Relaxed point defects in In3AlN4 (I-42m)

Each is one defect in a periodic cell, named by the atoms that it adds and removes. Nearby atoms may have rearranged, and its site needn't be the most stable one. Unless it was free, the lattice is the bulk crystal's, which may come from another functional.

One interstitial Al atom (Al9In24N32, charge +3), loosely relaxed in r2SCAN+rVV10:
65
Lattice="-9.6657 0 0 0 -9.6657 0 -4.8329 -4.8329 9.5896" pbc="T T T"
In -9.371 -4.832 -0.001
N -3.434 -6.024 1.018
N -1.397 -3.642 1.02
N -1.314 -8.358 1.107
N -6.126 -8.335 1.095
N -8.282 -6.201 1.143
N -6.216 -3.466 1.142
N -8.375 -1.333 1.096
N -3.52 -1.31 1.105
In -7.25 -9.667 2.386
In -2.417 -9.668 2.407
In -9.666 -7.267 2.404
In -4.822 -7.234 2.39
In -9.674 -2.435 2.395
In -4.832 -2.401 2.403
In -7.248 -4.834 2.456
In -2.414 -4.833 2.7
N -10.776 -10.789 3.668
N -5.934 -10.755 3.682
N -8.562 -8.58 3.683
N -3.72 -8.547 3.667
N -5.884 -5.905 3.687
N -8.609 -3.765 3.69
N -10.722 -5.988 3.754
N -3.773 -3.682 3.753
Al -9.672 -9.681 4.745
Al -4.83 -9.648 4.744
In -7.251 -7.22 4.739
In -7.248 -2.445 4.742
In -12.083 -12.052 4.845
In -12.084 -7.279 4.844
Al -9.663 -4.849 4.836
Al -4.839 -4.815 4.834
N -8.608 -10.814 5.83
N -5.892 -8.515 5.826
N -3.783 -10.733 5.895
N -10.719 -8.598 5.895
N -8.556 -5.954 5.915
N -3.733 -5.919 5.899
N -10.767 -3.746 5.9
N -5.943 -3.714 5.915
In -7.247 -9.665 6.886
In -12.082 -9.667 7.127
In -9.663 -12.1 7.179
In -4.845 -12.064 7.192
In -9.657 -7.268 7.192
In -4.834 -7.233 7.176
In -12.082 -4.834 7.195
In -7.249 -4.833 7.174
N -11.045 -11.033 8.438
N -13.118 -8.302 8.438
N -13.208 -13.171 8.487
N -8.35 -13.193 8.476
N -10.957 -6.164 8.488
N -6.146 -6.143 8.474
N -6.232 -10.856 8.563
N -8.265 -8.477 8.563
Al -7.251 -12.223 9.586
Al -12.083 -12.126 9.583
In -9.959 -9.667 9.587
Al -7.248 -9.666 9.588
Al -12.085 -7.204 9.583
Al -7.251 -7.11 9.583
In -14.494 -4.835 9.586
In -9.671 -4.832 9.587

One interstitial In atom (Al8In25N32, charge +3), loosely relaxed in r2SCAN+rVV10:
65
Lattice="-9.6657 0 0 0 -9.6657 0 -4.8329 -4.8329 9.5896" pbc="T T T"
N -1.271 -8.277 1.03
N -3.581 -6.242 1.03
N -6.242 -3.581 1.028
N -8.276 -1.27 1.031
N -6.171 -8.348 1.068
N -8.35 -6.17 1.069
N -1.346 -3.509 1.106
N -3.511 -1.345 1.106
In -7.261 -9.61 2.392
In -2.438 -9.345 2.353
In -9.607 -7.265 2.391
In -4.91 -7.256 2.389
In -2.414 -5.171 2.356
In -7.254 -4.911 2.388
In -9.342 -2.441 2.353
In -5.173 -2.416 2.356
In -2.425 -2.424 2.57
N -10.786 -10.794 3.626
N -3.723 -3.73 3.624
N -5.985 -10.738 3.715
N -8.592 -8.597 3.702
N -3.781 -8.533 3.712
N -10.734 -5.99 3.714
N -5.921 -5.924 3.699
N -8.53 -3.787 3.713
In -7.26 -12.093 4.848
Al -9.685 -9.684 4.789
Al -4.856 -9.661 4.791
In -7.257 -7.259 4.792
Al -9.662 -4.857 4.791
Al -4.834 -4.832 4.788
In -12.093 -7.261 4.851
In -12.085 -12.09 5.265
N -8.61 -10.784 5.88
N -10.782 -8.612 5.881
N -5.942 -8.572 5.872
N -8.571 -5.945 5.872
N -3.735 -5.906 5.879
N -5.906 -3.736 5.879
N -3.8 -10.715 5.962
N -10.712 -3.805 5.963
In -7.265 -9.667 7.139
In -9.665 -7.269 7.139
In -4.848 -7.25 7.142
In -7.247 -4.85 7.141
In -9.625 -12.093 7.237
In -4.889 -12.093 7.233
In -12.091 -9.626 7.238
In -12.092 -4.891 7.234
N -8.368 -8.372 8.445
N -6.146 -6.149 8.447
N -13.18 -13.183 8.461
N -8.32 -13.234 8.48
N -11 -11.004 8.462
N -6.193 -10.954 8.478
N -13.23 -8.323 8.481
N -10.95 -6.197 8.477
Al -7.261 -7.258 9.418
Al -7.259 -12.09 9.523
In -9.68 -9.681 9.547
Al -12.092 -7.255 9.523
In -4.835 -4.836 9.547
Al -12.094 -12.091 9.554
In -4.824 -9.695 9.552
In -9.696 -4.823 9.552

One interstitial In atom (Al8In25N32, charge +1), loosely relaxed in r2SCAN+rVV10:
65
Lattice="-9.6657 0 0 0 -9.6657 0 -4.8329 -4.8329 9.5896" pbc="T T T"
In -4.856 -9.663 0.008
In -9.568 -9.642 0.006
In -9.562 -4.835 0.009
Al -7.346 -2.329 0.028
Al -2.307 -7.446 0.09
N -1.197 -8.453 1.147
N -6.171 -8.328 1.097
N -8.346 -6.188 1.133
N -1.39 -3.549 1.059
N -3.499 -1.33 1.059
N -8.389 -1.284 1.157
N -6.432 -3.384 1.28
N -3.148 -6.382 1.402
In -7.245 -9.654 2.431
In -2.406 -9.688 2.397
In -4.827 -7.235 2.401
In -9.689 -2.399 2.419
In -4.824 -2.444 2.359
In -9.669 -7.28 2.458
In -7.354 -4.861 2.525
In -2.318 -4.843 2.712
N -10.777 -10.767 3.72
N -5.911 -10.775 3.661
N -8.547 -8.575 3.75
N -3.709 -8.588 3.652
N -5.92 -5.909 3.695
N -8.655 -3.723 3.736
N -3.746 -3.696 3.735
N -10.66 -5.981 3.836
Al -4.8 -9.674 4.703
In -7.248 -2.432 4.738
Al -9.672 -9.672 4.801
In -2.426 -7.286 4.8
In -7.255 -7.201 4.821
Al -4.839 -4.817 4.805
In -12.075 -12.064 4.86
Al -9.652 -4.813 4.894
N -5.805 -8.506 5.756
N -8.58 -10.796 5.87
N -3.813 -10.768 5.866
N -10.75 -8.583 5.914
N -8.554 -5.892 5.944
N -3.722 -5.914 5.866
N -10.747 -3.712 5.949
N -5.945 -3.72 5.88
In -7.121 -9.663 6.861
In -12.18 -9.64 7.086
In -4.854 -12.092 7.181
In -9.643 -7.262 7.21
In -4.843 -7.211 7.161
In -12.074 -4.841 7.18
In -7.242 -4.801 7.201
In -9.657 -12.046 7.252
N -7.902 -8.08 8.146
N -13.202 -13.184 8.442
N -11.238 -11.097 8.359
N -8.334 -13.17 8.541
N -6.223 -10.944 8.538
N -13.178 -8.312 8.479
N -11 -6.175 8.513
N -6.019 -6.009 8.462
Al -7.12 -7.029 9.511
Al -12.165 -12.152 9.586
In -10.433 -9.616 9.577
In -7.829 -9.644 9.575

One interstitial In atom (Al8In25N32, charge +2, atomic moments summing to 0.7 μB), loosely relaxed in r2SCAN+rVV10:
65
Lattice="-9.6657 0 0 0 -9.6657 0 -4.8329 -4.8329 9.5896" pbc="T T T"
In -9.583 -9.657 0.002
In -4.853 -9.662 0.007
In -9.554 -4.829 0.007
In -5.614 -4.818 0.014
In -2.971 -4.83 0.007
Al -7.33 -2.325 0.014
Al -2.308 -7.454 0.069
N -1.2 -8.439 1.145
N -6.171 -8.332 1.094
N -8.319 -6.169 1.125
N -1.398 -3.558 1.059
N -8.389 -1.302 1.148
N -3.499 -1.312 1.071
N -6.373 -3.375 1.256
N -3.175 -6.383 1.393
In -7.249 -9.664 2.422
In -2.403 -9.675 2.405
In -9.646 -7.276 2.444
In -4.848 -7.25 2.414
In -9.697 -2.399 2.418
In -4.804 -2.417 2.382
In -7.34 -4.842 2.528
In -2.315 -4.839 2.734
N -10.778 -10.765 3.716
N -5.917 -10.768 3.67
N -8.541 -8.576 3.741
N -3.715 -8.583 3.66
N -5.917 -5.903 3.694
N -8.647 -3.718 3.728
N -3.745 -3.693 3.74
N -10.652 -5.992 3.824
Al -4.811 -9.666 4.717
In -7.247 -2.428 4.745
Al -9.671 -9.668 4.792
In -2.425 -7.285 4.798
In -7.252 -7.201 4.808
Al -4.839 -4.814 4.809
In -12.073 -12.057 4.86
Al -9.645 -4.816 4.883
N -5.818 -8.498 5.782
N -8.58 -10.789 5.867
N -3.814 -10.767 5.872
N -10.753 -8.585 5.906
N -8.55 -5.902 5.938
N -3.716 -5.91 5.865
N -10.746 -3.717 5.936
N -5.947 -3.721 5.884
In -7.146 -9.647 6.872
In -12.169 -9.648 7.077
In -9.635 -12.068 7.225
In -4.864 -12.087 7.181
In -9.684 -7.236 7.184
In -4.814 -7.212 7.164
In -12.08 -4.824 7.178
In -7.237 -4.814 7.195
N -8.023 -8.115 8.213
N -13.214 -13.178 8.449
N -11.191 -11.098 8.356
N -8.329 -13.181 8.53
N -6.228 -10.93 8.538
N -13.153 -8.324 8.479
N -11.004 -6.155 8.506
N -6.036 -6.048 8.459
Al -7.147 -7.037 9.528
Al -12.156 -12.155 9.583

N in place of one Al atom (Al7In24N33, charge +2), loosely relaxed in r2SCAN+rVV10:
64
Lattice="-9.6657 0 0 0 -9.6657 0 -4.8329 -4.8329 9.5896" pbc="T T T"
In -4.835 -9.662 0.002
Al -7.269 -7.263 0.012
In -4.834 -4.831 0.035
In -0.002 -4.829 0.002
Al -2.404 -2.397 0.014
N -6.199 -8.365 1.143
N -1.325 -8.339 1.074
N -8.369 -6.19 1.142
N -3.508 -6.157 1.119
N -6.162 -3.504 1.118
N -1.299 -3.466 1.144
N -8.342 -1.322 1.07
N -3.474 -1.296 1.143
In -7.29 -9.712 2.423
In -2.38 -9.618 2.424
In -9.712 -7.284 2.423
In -4.84 -7.256 2.405
In -7.258 -4.837 2.407
In -2.411 -4.825 2.405
In -9.618 -2.373 2.424
In -4.829 -2.408 2.406
N -5.938 -10.751 3.704
N -3.73 -8.581 3.704
N -5.953 -5.953 3.709
N -10.751 -5.935 3.703
N -8.58 -3.727 3.704
N -3.714 -3.713 3.71
N -10.553 -10.549 3.894
N -8.78 -8.776 3.892
In -12.062 -12.059 4.838
In -7.276 -12.055 4.758
N -9.673 -9.658 4.794
Al -4.837 -9.663 4.792
In -7.274 -7.27 4.837
In -2.395 -7.27 4.752
Al -9.669 -4.829 4.792
Al -4.837 -4.83 4.792
N -8.78 -10.55 5.701
N -10.548 -8.782 5.695
N -3.733 -10.748 5.884
N -5.937 -8.581 5.885
N -3.716 -5.951 5.88
N -8.584 -5.932 5.884
N -10.751 -3.729 5.885
N -5.953 -3.713 5.879
In -4.841 -12.074 7.183
In -9.711 -12.043 7.164
In -12.046 -9.713 7.164
In -7.288 -9.619 7.165
In -9.617 -7.285 7.164
In -4.83 -7.257 7.182
In -12.075 -4.837 7.182
In -7.258 -4.826 7.183
N -8.369 -13.139 8.448
N -6.192 -10.962 8.449
N -13.138 -8.371 8.444
N -10.96 -6.192 8.445
N -13.174 -13.173 8.469
N -10.988 -10.988 8.515
N -8.343 -8.343 8.516
N -6.159 -6.159 8.469
Al -7.269 -12.062 9.573
Al -12.068 -7.263 9.57
In -4.835 -4.832 9.555

N in place of one Al atom (Al7In24N33, charge -2), loosely relaxed in r2SCAN+rVV10:
64
Lattice="-9.6657 0 0 0 -9.6657 0 -4.8329 -4.8329 9.5896" pbc="T T T"
In -9.649 -9.669 0.029
Al -2.385 -2.383 0.009
In -9.664 -4.766 0.065
N -6.133 -8.363 1.027
N -8.304 -6.114 1.045
N -1.309 -8.302 1.085
N -3.51 -6.137 1.092
N -6.142 -3.511 1.087
N -8.314 -1.329 1.106
N -3.479 -1.307 1.111
N -1.289 -3.405 1.171
In -4.903 -7.216 2.34
In -7.234 -9.641 2.406
In -2.471 -9.549 2.352
In -9.608 -7.233 2.377
In -7.253 -4.816 2.398
In -2.4 -4.8 2.366
In -4.828 -2.406 2.372
In -9.648 -2.289 2.535
N -8.468 -8.465 3.583
N -5.896 -10.769 3.668
N -3.83 -8.543 3.652
N -10.755 -5.906 3.658
N -5.91 -5.893 3.682
N -8.576 -3.732 3.705
N -3.749 -3.749 3.671
N -10.983 -10.531 3.916
In -2.452 -7.231 4.662
Al -4.867 -9.658 4.787
In -7.257 -7.258 4.762
Al -4.817 -4.853 4.786
Al -9.675 -4.834 4.787
In -7.188 -2.435 4.807
In -2.539 -2.498 4.904
N -10.733 -10.121 5.185
N -10.983 -8.856 5.614
N -3.841 -10.779 5.931
N -5.899 -8.537 5.89
N -8.604 -5.944 5.89
N -3.695 -5.94 5.869
N -5.881 -3.804 5.912
N -10.767 -3.745 5.886
N -8.335 -10.899 6.022
In -9.63 -12.048 7.137
In -9.663 -7.392 7.094
In -7.197 -9.657 7.196
In -4.833 -7.217 7.174
In -12.052 -4.865 7.203
In -7.274 -4.842 7.183
In -4.905 -12.112 7.253
In -12.196 -9.741 7.273
N -10.954 -6.229 8.44
N -13.163 -13.191 8.479
N -8.328 -13.182 8.503
N -10.975 -10.997 8.466
N -13.182 -8.305 8.485
N -8.3 -8.323 8.5
N -6.139 -6.135 8.487
N -6.114 -10.942 8.568
In -9.654 -4.857 9.537
Al -12.067 -12.087 9.564
Al -7.247 -12.058 9.582
In -9.654 -9.654 9.55
Al -12.061 -7.253 9.585

N in place of one Al atom (Al7In24N33, charge -1, atomic moments summing to 0.7 μB), loosely relaxed in r2SCAN+rVV10:
64
Lattice="-9.6657 0 0 0 -9.6657 0 -4.8329 -4.8329 9.5896" pbc="T T T"
In -9.658 -9.67 0.02
Al -2.4 -2.382 0.002
In -9.663 -4.761 0.08
N -6.131 -8.368 1.016
N -1.316 -8.315 1.084
N -8.305 -6.116 1.055
N -3.51 -6.137 1.095
N -6.147 -3.505 1.087
N -8.327 -1.324 1.112
N -3.488 -1.304 1.104
N -1.302 -3.398 1.18
In -4.901 -7.223 2.34
In -7.23 -9.638 2.405
In -2.467 -9.566 2.367
In -9.612 -7.245 2.378
In -7.255 -4.813 2.399
In -2.404 -4.807 2.374
In -4.826 -2.408 2.373
In -9.647 -2.283 2.545
N -8.467 -8.472 3.585
N -5.895 -10.771 3.664
N -3.827 -8.543 3.651
N -10.757 -5.916 3.658
N -5.911 -5.893 3.676
N -8.576 -3.725 3.71
N -3.747 -3.748 3.671
N -10.96 -10.537 3.929
In -2.449 -7.245 4.672
Al -4.869 -9.656 4.784
In -7.25 -7.261 4.753
Al -4.815 -4.854 4.783
Al -9.684 -4.832 4.783
In -7.173 -2.436 4.81
In -2.535 -2.482 4.893
N -10.709 -10.105 5.205
N -10.948 -8.831 5.651
N -3.844 -10.779 5.929
N -5.9 -8.533 5.893
N -8.605 -5.947 5.879
N -3.691 -5.942 5.865
N -5.878 -3.811 5.918
N -10.771 -3.739 5.885
N -8.319 -10.892 6.014
In -9.634 -12.029 7.123
In -9.651 -7.39 7.081
In -7.181 -9.665 7.199
In -4.829 -7.215 7.171
In -12.055 -4.859 7.194
In -7.279 -4.842 7.18
In -4.903 -12.11 7.254
In -12.203 -9.734 7.262
N -10.958 -6.242 8.421
N -13.165 -13.196 8.48
N -8.335 -13.177 8.49
N -10.979 -10.986 8.465
N -13.192 -8.309 8.491
N -8.316 -8.337 8.492
N -6.146 -6.141 8.482
N -6.106 -10.941 8.583
In -9.655 -4.859 9.524
Al -12.069 -12.083 9.562
Al -7.252 -12.062 9.582
In -9.663 -9.659 9.564
Al -12.074 -7.252 9.585

N in place of one Al atom (Al7In24N33, charge +3, atomic moments summing to 0.7 μB), loosely relaxed in r2SCAN+rVV10:
64
Lattice="-9.6657 0 0 0 -9.6657 0 -4.8329 -4.8329 9.5896" pbc="T T T"
In -4.845 -4.831 0.043
Al -2.411 -2.396 0.031
N -6.133 -8.35 1.048
N -8.361 -6.11 1.042
N -1.346 -8.344 1.089
N -3.511 -6.155 1.109
N -6.165 -3.493 1.109
N -8.364 -1.337 1.091
N -1.32 -3.461 1.168
N -3.474 -1.306 1.168
In -7.192 -9.709 2.316
In -9.717 -7.172 2.313
In -2.416 -9.602 2.438
In -4.85 -7.25 2.376
In -7.262 -4.833 2.375
In -2.433 -4.832 2.406
In -9.618 -2.406 2.439
In -4.841 -2.419 2.407
N -8.337 -8.323 3.414
N -5.967 -10.777 3.715
N -3.775 -8.591 3.71
N -10.785 -5.954 3.713
N -5.909 -5.897 3.664
N -8.602 -3.763 3.713
N -3.734 -3.724 3.699
N -10.586 -10.573 4.022
In -2.451 -7.269 4.732
In -7.284 -2.439 4.735
Al -4.877 -9.676 4.8
In -7.201 -7.187 4.799
Al -9.693 -4.861 4.802
Al -4.84 -4.823 4.785
In -2.491 -2.478 4.886
N -9.997 -9.983 5.126
N -8.912 -10.594 5.74
N -10.593 -8.887 5.734
N -3.757 -10.757 5.895
N -5.974 -8.59 5.892
N -8.603 -5.958 5.894
N -3.739 -5.953 5.881
N -10.772 -3.745 5.898
N -5.966 -3.726 5.883
In -4.88 -12.093 7.209
In -7.313 -9.609 7.185
In -9.618 -7.294 7.19
In -4.867 -7.248 7.18
In -12.107 -4.868 7.21
In -7.258 -4.853 7.184
In -9.744 -12.154 7.259
In -12.161 -9.731 7.255
N -6.218 -10.96 8.449
N -13.194 -13.183 8.477
N -8.341 -13.177 8.46
N -10.987 -10.977 8.491
N -13.182 -8.327 8.454
N -8.354 -8.345 8.534
N -10.969 -6.205 8.452
N -6.17 -6.161 8.488
Al -12.106 -12.089 9.579
Al -7.28 -12.071 9.579
In -4.88 -9.621 9.574
Al -12.087 -7.264 9.579
In -9.638 -4.864 9.58
In -4.853 -4.838 9.583

N in place of one In atom (Al8In23N33, charge +2), loosely relaxed in r2SCAN+rVV10:
64
Lattice="-9.6657 0 0 0 -9.6657 0 -4.8329 -4.8329 9.5896" pbc="T T T"
In -4.851 -9.655 0.007
In -9.636 -4.89 0.039
Al -7.269 -2.408 -0.001
Al -2.398 -2.409 0.03
In -9.582 -9.599 0.092
N -8.321 -6.168 1.027
N -6.18 -8.334 1.081
N -3.565 -6.154 1.094
N -6.156 -3.489 1.088
N -1.323 -3.546 1.111
N -8.355 -1.329 1.144
N -3.48 -1.27 1.11
N -0.923 -8.088 1.785
In -7.292 -4.899 2.306
In -2.36 -4.94 2.342
In -7.326 -9.587 2.357
In -4.878 -7.252 2.384
In -9.674 -2.46 2.404
In -4.843 -2.419 2.382
In -2.448 -9.716 2.496
N -10.008 -7.581 2.867
N -8.981 -8.294 3.526
N -10.5 -6.424 3.477
N -3.698 -3.813 3.635
N -10.777 -10.809 3.712
N -6.001 -10.719 3.653
N -3.774 -8.573 3.678
N -5.954 -5.928 3.662
N -8.585 -3.813 3.662
In -7.302 -7.182 4.745
Al -4.848 -4.85 4.75
In -7.272 -2.447 4.736
Al -9.79 -9.679 4.821
Al -4.89 -9.664 4.779
Al -9.565 -4.946 4.768
In -2.448 -2.479 4.792
In -2.508 -7.345 4.876
N -8.575 -10.722 5.81
N -5.992 -8.527 5.844
N -10.76 -3.874 5.793
N -3.769 -10.767 5.856
N -10.797 -8.575 5.938
N -3.75 -5.928 5.866
N -5.935 -3.747 5.85
N -8.555 -5.959 5.952
In -9.672 -12.125 7.087
In -4.858 -12.091 7.161
In -12.138 -9.695 7.224
In -7.277 -9.635 7.162
In -9.685 -7.256 7.238
In -4.871 -7.229 7.214
In -12.098 -4.854 7.191
In -7.214 -4.829 7.203
N -10.946 -11.034 8.409
N -13.198 -13.172 8.464
N -8.327 -13.176 8.493
N -6.167 -10.976 8.455
N -13.206 -8.322 8.476
N -8.326 -8.329 8.507
N -11 -6.139 8.503
N -6.12 -6.069 8.584
Al -7.394 -11.895 9.459
Al -12.097 -12.053 9.559
In -9.714 -9.646 9.559

N in place of one In atom (Al8In23N33, charge +4), loosely relaxed in r2SCAN+rVV10:
64
Lattice="-9.6657 0 0 0 -9.6657 0 -4.8329 -4.8329 9.5896" pbc="T T T"
Al -7.222 -7.225 0.032
Al -2.552 -2.53 0.179
N -1.216 -8.724 0.709
N -6.142 -8.325 1.102
N -3.463 -6.206 1.081
N -8.364 -6.15 1.088
N -6.135 -3.548 1.072
N -1.319 -3.512 1.108
N -3.544 -1.299 1.126
N -8.181 -1.48 1.204
In -7.251 -9.659 2.344
In -4.837 -7.242 2.388
In -2.413 -4.854 2.394
In -7.243 -4.818 2.4
In -9.657 -2.404 2.381
In -4.892 -2.44 2.425
In -9.493 -7.199 2.49
In -2.56 -9.836 2.606
N -10.758 -5.97 3.648
N -10.743 -10.795 3.716
N -5.921 -10.725 3.69
N -8.551 -8.613 3.698
N -3.741 -8.524 3.72
N -5.922 -5.928 3.681
N -3.73 -3.752 3.664
N -8.568 -3.739 3.698
In -7.263 -12.021 4.754
Al -9.668 -9.672 4.807
Al -4.846 -9.656 4.802
In -7.208 -7.261 4.78
In -12.041 -7.246 4.803
Al -9.678 -4.847 4.755
Al -4.832 -4.826 4.762
In -12.091 -2.474 4.816
N -8.581 -5.975 5.848
N -8.575 -10.752 5.91
N -3.729 -10.746 5.865
N -10.755 -8.581 5.899
N -5.917 -8.544 5.922
N -3.725 -5.891 5.881
N -10.754 -3.785 5.878
N -5.905 -3.705 5.852
In -7.395 -4.661 6.955
In -9.725 -12.069 7.146
In -4.657 -7.316 7.085
In -4.814 -12.087 7.181
In -12.074 -9.686 7.181
In -7.242 -9.655 7.175
In -9.667 -7.257 7.184
In -12.079 -4.85 7.229
N -12.998 -13.008 8.347
N -8.378 -13.209 8.442
N -10.976 -10.976 8.495
N -6.142 -10.993 8.463
N -13.191 -8.361 8.495
N -8.297 -8.306 8.483
N -10.97 -6.178 8.475
N -6.061 -5.777 8.875
Al -7.381 -11.979 9.386
Al -12.048 -7.281 9.549
In -9.629 -9.668 9.578
In -4.853 -9.669 9.586
In -9.712 -4.834 9.582
N -5.936 -4.835 9.586

N in place of one In atom (Al8In23N33, charge -2), loosely relaxed in r2SCAN+rVV10:
64
Lattice="-9.6657 0 0 0 -9.6657 0 -4.8329 -4.8329 9.5896" pbc="T T T"
In -4.711 -4.794 0.018
In -0.026 -4.848 0.009
Al -7.219 -2.451 0.046
In -4.863 -0.011 0.013
Al -2.456 -2.358 0.124
N -1.479 -8.733 0.613
N -6.122 -8.306 1.109
N -8.364 -6.19 1.088
N -3.42 -6.216 1.108
N -6.098 -3.576 1.119
N -1.332 -3.492 1.116
N -8.241 -1.421 1.146
N -3.601 -1.339 1.19
In -9.705 -7.454 2.238
In -7.281 -9.678 2.318
In -2.383 -9.717 2.409
In -4.801 -7.258 2.404
In -7.259 -4.87 2.387
In -2.379 -4.842 2.425
In -9.616 -2.376 2.362
In -4.901 -2.427 2.481
N -10.715 -6.02 3.624
N -10.758 -10.807 3.728
N -5.937 -10.696 3.744
N -8.563 -8.599 3.685
N -3.702 -8.58 3.694
N -5.91 -5.945 3.691
N -8.553 -3.762 3.687
N -3.747 -3.777 3.707
Al -9.651 -4.881 4.735
In -7.261 -12.062 4.783
Al -9.67 -9.672 4.789
Al -4.813 -9.633 4.84
In -12.065 -7.253 4.812
In -7.229 -7.287 4.767
Al -4.841 -4.855 4.811
In -2.444 -2.448 4.838
N -10.746 -3.815 5.83
N -3.769 -10.771 5.919
N -8.574 -10.745 5.906
N -10.761 -8.594 5.906
N -8.572 -5.978 5.858
N -3.747 -5.93 5.93
N -5.939 -3.747 5.881
N -5.857 -8.478 5.973
In -9.786 -12.061 7.136
In -7.353 -4.764 7.108
In -12.116 -9.674 7.213
In -7.206 -9.655 7.164
In -9.651 -7.281 7.188
In -12.063 -4.857 7.245
In -4.807 -12.216 7.294
In -4.843 -7.094 7.373
N -12.86 -12.972 8.305
N -8.476 -13.165 8.409
N -6.17 -11.005 8.465
N -10.888 -10.861 8.526
N -13.194 -8.342 8.524
N -8.23 -8.271 8.483
N -10.952 -6.218 8.5
N -6.256 -5.836 8.758
N -5.78 -14.218 9.125
Al -7.332 -12.096 9.442
Al -12.003 -12.024 9.566

N in place of one In atom (Al8In23N33, charge +3, atomic moments summing to 0.7 μB), loosely relaxed in r2SCAN+rVV10:
64
Lattice="-9.6657 0 0 0 -9.6657 0 -4.8329 -4.8329 9.5896" pbc="T T T"
In -4.849 -9.66 0.009
Al -2.413 -2.41 0.031
In -9.591 -9.637 0.079
N -8.208 -6.012 0.897
N -6.194 -8.339 1.094
N -3.563 -6.162 1.111
N -6.157 -3.51 1.086
N -1.343 -3.538 1.129
N -8.359 -1.352 1.142
N -3.493 -1.277 1.112
N -0.927 -8.05 1.711
In -7.326 -9.621 2.355
In -4.876 -7.26 2.391
In -2.385 -4.932 2.359
In -7.241 -4.832 2.388
In -9.684 -2.456 2.412
In -4.841 -2.42 2.389
In -2.451 -9.723 2.488
N -10.013 -7.558 2.818
N -10.504 -6.412 3.444
N -8.994 -8.285 3.475
N -3.708 -3.809 3.649
N -10.78 -10.803 3.708
N -6.004 -10.729 3.655
N -3.771 -8.582 3.676
N -5.957 -5.947 3.677
N -8.598 -3.808 3.673
Al -9.797 -9.679 4.819
Al -4.891 -9.672 4.779
In -7.311 -7.195 4.768
Al -9.57 -4.938 4.787
Al -4.852 -4.851 4.763
In -2.448 -2.475 4.8
In -7.274 -2.44 4.757
In -2.51 -7.349 4.869
N -8.586 -10.722 5.816
N -5.996 -8.542 5.846
N -10.759 -3.861 5.811
N -3.773 -10.772 5.861
N -10.793 -8.565 5.93
N -3.746 -5.934 5.867
N -5.944 -3.751 5.86
N -8.563 -5.962 5.957
In -9.653 -12.128 7.109
In -4.859 -12.097 7.162
In -12.131 -9.697 7.203
In -7.284 -9.648 7.167
In -9.686 -7.26 7.247
In -4.879 -7.228 7.198
In -12.096 -4.864 7.189
In -7.222 -4.832 7.214
N -10.953 -11.025 8.421
N -13.207 -13.185 8.475
N -8.311 -13.172 8.524
N -6.161 -10.985 8.47
N -13.204 -8.332 8.467
N -8.328 -8.339 8.509
N -11.002 -6.143 8.511
N -6.127 -6.089 8.578
Al -12.048 -12.114 9.508
Al -7.341 -11.925 9.53
In -9.689 -9.659 9.567
In -4.881 -9.638 9.563
Al -12.101 -7.251 9.589

N in place of one In atom (Al8In23N33, charge +1, atomic moments summing to 0.7 μB), loosely relaxed in r2SCAN+rVV10:
64
Lattice="-9.6657 0 0 0 -9.6657 0 -4.8329 -4.8329 9.5896" pbc="T T T"
In -4.826 -9.654 0.017
In -9.624 -4.878 0.043
Al -7.265 -2.402 0
Al -2.4 -2.407 0.033
In -9.618 -9.566 0.105
Al -2.391 -7.143 0.059
N -8.311 -6.167 1.033
N -6.166 -8.333 1.076
N -3.544 -6.157 1.118
N -6.154 -3.494 1.089
N -1.32 -3.54 1.109
N -8.362 -1.317 1.129
N -3.479 -1.284 1.127
N -1.057 -8.089 1.64
In -7.285 -4.896 2.316
In -7.348 -9.563 2.351
In -4.87 -7.254 2.396
In -2.356 -4.924 2.365
In -9.678 -2.444 2.4
In -4.845 -2.411 2.391
In -2.429 -9.678 2.484
N -9.974 -7.492 2.698
N -10.564 -6.397 3.448
N -9.039 -8.33 3.45
N -6.02 -10.715 3.649
N -10.796 -10.823 3.718
N -3.795 -8.586 3.697
N -5.96 -5.936 3.675
N -8.587 -3.803 3.657
N -3.706 -3.805 3.654
In -7.341 -7.222 4.704
Al -9.588 -4.959 4.729
In -7.282 -2.44 4.74
Al -9.807 -9.66 4.79
Al -4.904 -9.666 4.784
In -2.476 -7.328 4.823
Al -4.853 -4.854 4.762
In -2.446 -2.474 4.812
N -8.586 -10.709 5.811
N -10.741 -3.87 5.807
N -3.785 -10.769 5.869
N -10.805 -8.578 5.939
N -6.016 -8.537 5.85
N -8.569 -5.97 5.923
N -3.747 -5.937 5.867
N -5.944 -3.745 5.857
In -9.627 -12.132 7.13
In -4.863 -12.094 7.179
In -12.131 -9.698 7.219
In -7.272 -9.664 7.193
In -9.686 -7.266 7.232
In -4.875 -7.234 7.202
In -12.093 -4.859 7.191
In -7.228 -4.841 7.201
N -10.939 -11.035 8.417
N -13.185 -13.177 8.464
N -6.152 -10.982 8.493
N -13.199 -8.319 8.474
N -8.328 -8.332 8.512
N -10.985 -6.137 8.508
N -8.256 -13.169 8.557
N -6.122 -6.079 8.577
Al -12.086 -12.058 9.558
In -9.689 -9.668 9.579
